Relaxed structures: amorphous Hf50Mg45Nb5 oxide

A learned potential made each cell by melting and quenching, and DFT then relaxed it at 0 K.

A cell of the glass, with its volume free (Hf19Mg17Nb2O60), relaxed in r2SCAN+rVV10:
98
Lattice="10.6337 0 0 0 10.6337 0 0 0 10.6337" pbc="T T T"
Hf 5.038 0.058 0.064
Hf 8.082 1.812 0.113
Hf 8.124 5.709 0.117
O 3.6 5.359 0.16
O 7.053 7.489 0.324
Hf 5.103 6.844 0.535
O 9.45 7.367 0.495
Nb 2.414 4.029 0.577
O 0.704 5.238 0.878
O 6.484 1.139 1.103
O 4.898 8.804 1.165
Mg 2.012 9.579 1.151
O 3.426 0.348 1.272
O 3.774 2.978 1.53
O 1.661 7.682 1.537
O 8.693 9.66 1.584
O 1.192 2.865 1.833
Hf 9.987 3.783 1.852
O 8.95 2.04 2.019
O 8.644 5.338 2.1
O 1.034 0.18 2.324
O 5.37 6.014 2.407
Mg 8.528 7.874 2.463
Mg 9.786 0.281 2.552
O 2.719 5.138 2.628
Hf 2.534 1.457 2.676
Hf 1.216 6.338 2.932
Mg 7.075 1.49 3.004
Hf 4.533 4.241 3.033
Mg 5.366 9.278 3.004
O 6.259 3.224 3.408
O 0.149 4.649 3.556
O 10.052 7.354 3.628
O 7.047 8.405 3.723
O 5.98 0.196 4.011
O 8.618 0.488 4.204
O 3.239 3.07 4.209
Mg 5.974 6.765 4.161
O 3.186 0.437 4.292
Mg 9.235 5.523 4.306
O 4.425 8.037 4.253
O 1.568 9.084 4.635
Mg 1.428 3.717 4.663
O 8.716 3.349 4.82
O 0.771 1.862 4.936
O 1.79 6.543 4.859
O 4.951 4.915 5.04
O 7.484 5.895 5.022
Hf 6.831 3.937 5.308
Hf 7.361 9.84 5.258
Nb 3.009 7.993 5.419
Mg 4.764 0.744 5.46
Hf 10.493 8.146 5.51
Hf 9.507 1.73 5.616
Hf 1.836 0.244 5.815
O 8.554 8.368 6.031
O 10.477 10.295 6.059
O 5.73 2.415 6.182
O 10.053 6.182 6.167
Hf 3.871 3.547 6.305
O 1.88 4.122 6.566
O 3.225 1.651 6.731
O 3.235 9.502 6.65
O 5.918 10.209 6.654
O 8.283 0.583 6.91
O 3.476 6.881 6.899
Mg 1.322 5.984 7.005
Hf 8.147 6.454 7.048
O 1.19 8.062 7.009
O 7.471 4.52 7.145
O 9.947 2.479 7.524
O 6.442 7.315 7.52
Mg 6.485 1.195 7.798
Mg 1.193 2.78 7.89
O 1.271 0.646 7.985
O 4.536 4.288 7.969
Mg 4.964 6.134 7.983
Hf 9.957 10.624 8.077
Mg 5.618 8.966 8.185
Mg 8.698 3.745 8.444
Hf 2.695 8.324 8.476
Mg 3.148 1.052 8.652
O 9.457 8.814 8.708
O 8.923 5.778 8.891
O 1.653 6.438 8.925
O 7.263 2.516 9.084
O 3.88 9.912 9.136
O 4.413 7.465 9.31
O 4.853 1.629 9.393
Mg 5.506 3.496 9.441
O 2.103 3.039 9.644
O 6.674 9.953 9.563
O 9.24 0.459 9.94
O 1.454 8.933 9.964
O 6.242 5.141 10.334
Hf 8.333 9.063 10.368
Hf 0.678 7.119 10.463
O 9.033 3.694 10.608

A cell of the glass, with its volume free (Hf19Mg17Nb2O60), relaxed in r2SCAN+rVV10:
98
Lattice="10.5593 0 0 0 10.5593 0 0 0 10.5593" pbc="T T T"
Mg 2.909 4.134 0.113
Hf 3.505 10.495 0.121
O 6.683 7.97 0.153
Hf 0.308 2.018 0.269
O 5.072 4.631 0.31
O 8.151 5.786 0.313
O 0.539 8.002 0.314
O 5.415 0.01 0.602
O 3.127 8.461 0.556
O 7.897 0.327 0.966
O 2.38 5.949 1.016
Mg 1.029 9.695 1.219
O 9.504 3.073 1.356
O 1.601 3.152 1.383
O 6.216 2.757 1.568
O 8.982 7.96 1.802
O 2.729 0.223 1.913
O 10.499 0.679 1.926
Mg 8.698 4.807 1.986
Mg 7.017 7.457 2.03
Hf 6.398 0.837 2.224
O 4.833 6.529 2.202
Nb 3.139 7.306 2.318
Mg 8.767 9.921 2.393
Mg 2.686 2.025 2.516
Hf 5.373 4.467 2.452
Mg 1.539 4.671 2.721
O 1.396 8.571 2.793
O 6.763 9.276 2.838
O 7.067 5.645 2.903
O 3.639 3.631 2.98
O 10.261 5.603 3.059
Hf 9.749 2.149 3.206
Hf 10.247 7.66 3.305
O 7.983 1.197 3.527
O 3.843 8.629 3.576
O 2.322 6.241 3.658
O 5.1 0.712 3.781
Mg 2.423 9.981 3.78
O 8.689 3.73 3.871
O 9.527 9.32 4.074
O 0.707 3.516 4.277
O 2.436 1.343 4.404
O 5.746 3.839 4.445
Hf 5.59 9.267 4.41
Mg 4.324 2.379 4.707
Mg 6.634 5.675 4.857
Mg 7.344 2.911 4.97
O 10.077 1.342 5.104
Hf 9.814 4.919 5.116
O 9.502 6.942 5.134
O 6.196 7.521 5.373
Mg 8.711 10.524 5.391
Mg 2.412 6.657 5.527
Hf 1.193 2.11 5.731
O 6.809 10.119 5.717
O 1.726 8.597 5.785
O 7.954 4.802 6.08
O 4.062 6.281 6.348
O 4.272 9.412 6.257
O 4.399 1.649 6.546
O 7.465 1.781 6.524
O 0.821 5.872 6.457
Hf 10.155 7.921 6.82
O 2.346 3.432 6.866
O 9.563 9.74 6.99
O 10.099 3.492 7.053
Hf 5.875 0.473 7.191
O 1.695 0.666 7.228
Hf 5.268 7.697 7.184
Nb 2.583 9.43 7.303
Mg 4.283 5.043 7.761
Mg 7.723 5.499 7.887
Hf 8.492 2.498 8.03
Hf 1.027 4.615 8.086
O 8.929 7.003 8.094
O 6.179 9.259 8.228
Hf 3.17 2.056 8.259
O 5.932 6.162 8.315
O 1.052 8.536 8.293
O 4.744 3.344 8.424
O 3.468 8.048 8.376
O 3.803 0.108 8.575
Mg 10.423 10.248 8.766
O 2.767 5.389 8.942
O 6.755 1.24 8.973
O 7.454 3.834 9.019
O 9.687 1.507 9.205
O 1.509 3.011 9.323
O 0.3 5.923 9.441
O 8.986 9.223 9.687
Hf 2.037 7.157 9.827
Hf 5.829 2.867 10.031
Hf 7.097 9.769 10.023
O 1.389 0.263 10.15
Hf 9.326 7.283 10.218
O 3.846 2.063 10.344
Mg 6.248 6.129 10.261

A cell of the glass, with its volume free (Hf19Mg17Nb2O60), relaxed in r2SCAN+rVV10:
98
Lattice="10.473 0 0 0 10.473 0 0 0 10.473" pbc="T T T"
O 7.629 4.768 0.356
O 2.912 0.6 0.499
O 3.98 8.596 0.542
Mg 4.271 2.226 0.618
Nb 1.295 4.33 0.559
Mg 9.258 6.065 0.736
Hf 6.07 8.263 0.664
O 10.347 0.096 0.791
O 0.023 2.707 0.928
O 5.606 6.273 1.018
O 0.193 7.617 1.006
O 2.733 5.88 1.321
O 2.655 3.265 1.396
O 7.939 1.094 1.645
O 0.243 5.068 1.898
O 5.117 0.973 1.953
Hf 3.62 10.007 2.015
Hf 6.738 5.002 2.245
O 8.172 9.055 2.158
Hf 10.278 9.151 2.202
O 5.217 3.706 2.258
Hf 9.486 2.04 2.526
O 8.47 6.265 2.531
Mg 3.605 4.756 2.595
O 5.414 8.941 2.596
O 1.994 8.892 2.728
O 8.196 3.644 2.757
Mg 1.732 6.799 2.753
Hf 6.746 0.171 3.021
O 0.324 0.587 3.27
Mg 4.375 2.289 3.338
O 2.992 0.82 3.574
Mg 7.814 7.648 3.798
Hf 9.444 4.99 3.867
O 6.318 6.194 3.948
O 3.419 6.324 3.864
Mg 1.722 2.347 4.003
O 10.453 3.151 4
O 3.163 3.643 4.233
O 10.389 8.693 4.213
O 0.675 6.046 4.279
Mg 4.906 7.622 4.253
O 8.178 1.152 4.357
O 5.617 1.347 4.414
Hf 1.599 10.003 4.55
O 6.868 9.25 4.718
O 3.655 9.233 5.139
O 8.779 6.507 5.191
Mg 6.761 2.697 5.332
O 8.242 3.964 5.403
Hf 3.52 5.177 5.567
O 1.491 1.22 5.686
Mg 9.627 2.548 5.723
Mg 7.023 5.522 5.844
Hf 0.108 7.303 5.757
Hf 4.676 0.398 5.969
O 5.373 4.175 6.032
Hf 8 10.376 6.066
O 4.575 6.856 6.221
O 1.387 8.953 6.37
O 9.202 8.752 6.539
O 1.945 6.373 6.576
O 9.5 0.931 6.782
O 6.462 1.145 6.772
O 3.834 1.918 6.818
O 0.359 3.491 6.906
Hf 3.248 8.139 6.953
O 2.887 4.152 7.324
Hf 1.892 2.212 7.421
O 7.32 6.462 7.615
Mg 0.177 10.07 7.587
O 4.323 9.773 7.664
O 10.192 6.8 7.847
O 7.279 9.449 7.915
Hf 4.879 3.468 7.984
Hf 0.904 5.028 8.03
Nb 8.355 7.945 8.144
O 6.806 3.951 8.417
O 1.595 0.56 8.564
Mg 6.315 0.694 8.73
O 2.532 8.122 8.909
O 9.722 9.138 9.144
O 8.212 1.519 9.324
O 4.905 1.961 9.288
O 1.606 3.155 9.312
O 4.54 5.006 9.304
O 5.358 7.469 9.309
Mg 3.234 9.998 9.341
Hf 6.505 5.715 9.414
Mg 8.489 3.435 9.593
O 1.806 5.835 9.631
Mg 0.672 7.725 9.562
O 10.039 4.777 9.651
O 7.882 7.372 10.055
Hf 3.613 6.701 10.159
Mg 1.183 1.388 10.414
O 6.533 10.004 10.362
Hf 8.514 10.466 10.404

A cell of the glass, with its volume free (Hf19Mg18Nb2O61), relaxed in r2SCAN+rVV10:
100
Lattice="10.4958 0 0 0 10.4958 0 0 0 10.4958" pbc="T T T"
O 9.096 3.75 0.091
Mg 3.015 0.643 0.171
Hf 2.702 5.885 0.202
Mg 8.503 7.166 0.208
O 7.097 0.999 0.331
O 9.687 1.33 0.45
O 7.062 8.433 0.394
O 6.545 3.631 0.744
O 1.696 1.981 0.824
O 3.758 4.122 0.796
O 10.105 9.09 1.148
O 2.067 9.774 1.199
Mg 10.404 4.755 1.256
O 1.584 7.23 1.31
O 5.019 9.56 1.434
O 4.257 1.635 1.489
Hf 8.142 2.381 1.455
O 4.418 6.837 1.518
O 9.524 6.389 1.667
Hf 0.456 0.455 1.821
O 6.994 6.183 1.776
Hf 5.324 4.971 1.901
Hf 6.23 8.051 2.218
Mg 3.057 8.372 2.347
Hf 2.894 2.903 2.504
O 1.25 4.167 2.562
O 9.092 4.004 2.71
Hf 0.089 7.758 2.825
O 9.509 1.609 2.896
Hf 5.119 0.494 2.961
O 6.977 1.648 3.088
O 8.109 7.817 3.247
O 3.922 4.669 3.337
Nb 8.26 5.672 3.253
O 1.586 1.435 3.355
O 6.542 4.458 3.507
O 10.407 9.731 3.585
O 3.769 9.734 3.738
O 6.7 9.729 3.698
O 1.903 7.43 3.943
O 4.362 2.07 4.022
Hf 0.173 3.053 3.998
O 5.487 7.34 4.111
O 9.921 6.329 4.167
Hf 8.488 0.507 4.299
Mg 2.441 5.401 4.445
Mg 6.282 2.827 4.596
Mg 1.184 0.104 4.914
O 2.029 3.445 4.885
Mg 5.545 5.548 5.017
O 7.554 6.022 5.061
Mg 4.341 8.564 5.14
Hf 7.237 8.113 5.167
O 10.175 1.43 5.382
O 9.628 3.985 5.397
O 7.621 1.751 5.659
O 8.471 9.648 5.848
Hf 3.483 2.367 5.876
O 5.116 3.834 5.934
Mg 1.611 7.669 5.922
Mg 9.226 5.749 6.146
O 2.417 0.779 6.436
O 3.083 5.882 6.363
O 5.871 8.994 6.383
O 0.616 9.369 6.379
O 3.175 8.637 6.648
O 4.954 1.064 6.674
Mg 6.809 0.389 6.935
Hf 9.265 2.657 6.903
O 0.171 6.828 6.915
O 5.538 6.33 7.037
O 8.054 7.403 6.989
Hf 9.653 8.576 7.442
Nb 4.385 4.656 7.623
Mg 0.957 0.434 7.713
O 3.118 3.318 7.662
Hf 3.834 10.234 7.695
O 9.055 4.569 7.85
Mg 3.486 7.262 7.945
O 0.232 2.174 8.121
Hf 6.494 7.574 8.247
O 7.924 2.133 8.346
Mg 0.3 5.885 8.635
O 7.33 9.722 8.557
O 5.677 3.722 8.712
O 4.821 8.662 8.878
O 10.159 9.952 8.855
O 2.24 10.148 9.042
O 4.025 5.785 9.148
Hf 7.623 4.128 9.247
O 1.994 7.22 9.229
O 9.873 7.495 9.343
O 4.585 0.836 9.431
O 7.28 6.126 9.416
Mg 8.654 0.582 9.463
Mg 0.439 2.768 9.963
O 1.098 4.773 10.128
Hf 0.956 8.73 10.121
Hf 5.982 9.999 10.152
Mg 5.045 2.628 10.326

A cell of the glass, with its volume free (Hf19Mg17Nb2O60), relaxed in r2SCAN+rVV10:
98
Lattice="10.535 0 0 0 10.535 0 0 0 10.535" pbc="T T T"
Mg 7 0.721 0.242
O 2.407 3.443 0.185
O 10.132 4.127 0.475
O 5.368 6.188 0.458
Mg 3.886 4.736 0.632
O 7.381 4.681 0.689
O 0.088 1.492 0.847
O 4.189 8.629 0.999
O 6.619 9.523 1.228
O 8.165 7.109 1.387
O 2.725 5.842 1.629
O 1.47 8.73 1.611
O 4.671 1.324 1.682
Mg 8.697 3.536 1.703
Mg 1.116 4.761 1.721
Hf 10.272 7.748 1.722
O 9.276 9.6 1.669
O 7.802 1.757 1.828
O 4.939 4.181 2.28
Hf 3.041 7.679 2.321
Mg 4.888 10.039 2.264
Hf 9.709 0.875 2.417
Hf 6.489 5.697 2.387
Mg 5.944 2.428 2.661
O 0.009 6.06 2.697
Hf 7.768 8.919 2.87
O 4.763 6.743 3.031
O 2.287 3.737 3.197
O 7.987 4.602 3.248
O 9.949 2.655 3.496
O 0.819 0.36 3.673
Nb 3.739 5.019 3.719
O 7.129 7.214 3.745
O 3.681 9.163 3.675
O 6.161 9.822 3.83
O 9.572 8.227 3.873
Mg 9.019 6.228 3.988
O 2.555 6.406 4.135
O 8.617 10.533 4.083
Hf 1.361 2.359 4.279
O 6.51 2.1 4.521
Mg 8.22 3.184 4.534
O 5.621 4.999 4.451
Mg 5.432 8.081 4.572
O 3.281 1.538 4.876
Hf 2.653 10.091 5.101
Hf 10.149 9.678 5.32
Hf 7.04 0.326 5.38
O 1.331 8.595 5.392
Mg 1.153 6.656 5.451
O 9.938 5.846 5.626
O 3.647 4.268 5.724
O 0.914 3.354 5.853
O 4.479 7.243 6.021
O 1.03 0.542 6.122
O 6.732 9.01 6.322
Hf 4.439 2.404 6.391
O 8.625 3.119 6.432
Hf 5.405 5.473 6.378
O 8.853 0.496 6.559
O 7.305 6.026 6.682
Mg 10.316 2.036 6.794
O 3.638 9.876 6.818
O 5.989 1.151 6.939
O 9.604 8.751 7.144
Mg 2.079 4.269 7.226
Hf 9.405 4.819 7.198
O 1.854 6.347 7.335
O 5.771 3.722 7.418
Hf 7.831 7.765 7.589
Hf 3.436 7.66 7.709
O 3.093 2.333 7.77
Mg 7.335 2.528 7.871
Mg 2.118 0.357 7.97
Mg 5.553 10.085 7.986
O 0.343 3.902 8.296
O 4.534 5.877 8.281
O 9.415 6.504 8.354
O 0.186 1.177 8.488
Mg 0.469 7.628 8.628
Nb 9.188 10.43 8.579
O 2.058 8.808 8.71
O 8.031 4.315 8.8
O 4.951 8.438 8.801
O 7.493 9.354 8.905
O 8.163 1.331 9.278
Hf 6.128 4.941 9.364
O 7.18 6.812 9.358
O 5.362 0.66 9.612
O 10.201 9.39 9.693
O 2.29 0.863 9.934
Hf 0.769 2.643 9.936
O 5.024 3.507 10.114
Hf 8.923 5.741 10.261
Hf 3.995 1.802 10.412
Mg 1.534 9.687 10.438
O 0.091 6.819 10.53
Hf 5.896 8.1 10.466

A cell of the glass, with its volume free (Hf19Mg17Nb2O60), relaxed in r2SCAN+rVV10:
98
Lattice="10.4818 0 0 0 10.4818 0 0 0 10.4818" pbc="T T T"
O 5.452 1.94 0.293
O 0.971 9.106 0.531
O 9.669 3.029 0.566
O 4.967 4.348 0.606
O 5.665 7.235 0.556
O 8.22 6.492 0.71
O 2.966 1.306 0.811
Mg 7.444 2.584 0.932
O 3.058 6.433 0.888
O 2.126 3.878 0.995
O 3.676 9.397 0.994
Mg 7.862 10.102 1.351
Hf 9.965 7.79 1.451
O 10.113 5.125 1.717
Nb 4.942 5.913 1.668
Hf 3.935 2.784 1.813
Hf 1.932 10.359 1.831
Mg 5.127 8.666 1.939
O 0.456 1.225 2.102
Hf 0.543 3.294 2.136
O 7.362 3.91 2.33
Mg 8.115 5.658 2.462
O 9.27 9.357 2.55
Mg 2.402 6.261 2.774
O 1.072 7.63 2.763
O 7.896 1.306 2.872
O 6.277 6.155 2.936
O 6.576 9.411 2.874
O 5.049 1.718 3.014
O 3.902 4.682 3.007
O 4.08 7.42 3.21
O 9.115 6.971 3.327
Mg 9.657 0.546 3.377
O 2.304 2.625 3.355
O 2.511 10.205 3.65
Hf 7.927 3.102 3.967
O 9.95 3.067 4.007
Hf 6.256 0.543 4.081
Mg 7.929 8.358 4.077
O 1.311 5.188 4.234
Mg 5.205 6.421 4.555
Hf 0.307 7.038 4.627
Mg 3.303 8.755 4.651
Hf 2.969 3.926 4.826
Mg 1.706 1.017 4.886
O 10.317 0.427 5.191
O 6.848 2.111 5.299
O 4.934 10.08 5.338
O 8.161 4.58 5.386
O 6.695 7.23 5.507
O 1.665 8.095 5.48
O 7.52 9.89 5.477
O 4.132 2.548 5.631
O 3.998 5.413 5.718
O 9.254 7.963 5.677
Hf 10.277 4.003 5.889
O 1.592 3.179 6.264
O 4.105 7.922 6.446
O 2.499 0.242 6.506
O 10.389 5.872 6.467
Mg 8.234 6.332 6.461
Hf 9.414 9.775 6.509
Hf 5.991 8.718 6.65
Hf 4.222 0.991 6.768
Mg 7.223 3.356 6.85
Mg 2.315 8.766 7.243
O 9.202 3.166 7.323
Hf 4.276 6.095 7.589
O 5.824 4.594 7.662
O 0.307 8.918 7.809
O 8.948 0.627 8.016
O 7.638 9.003 7.978
O 5.374 10.253 8.056
O 6.599 1.968 8.181
Mg 2.092 2.801 8.237
Mg 0.02 7.006 8.173
O 5.758 7.296 8.278
O 3.89 1.916 8.602
O 8.575 6.379 8.551
O 2.554 6.866 8.59
O 3.441 4.441 8.783
Nb 7.22 0.266 8.876
O 0.87 1.475 9.026
O 2.847 9.659 9.023
Hf 9.611 2.268 9.125
O 0.467 4.182 9.087
Hf 5.396 3.403 9.222
Mg 0.867 10.056 9.269
Hf 7.324 7.607 9.676
O 7.553 3.877 9.827
Hf 4.272 0.244 10.009
Hf 1.988 5.287 9.988
O 0.352 6.589 10.146
O 8.184 1.093 10.349
Hf 9.264 5.014 10.261
Mg 2.662 8.12 10.294
O 6.233 9.812 10.36
O 8.688 8.843 10.476
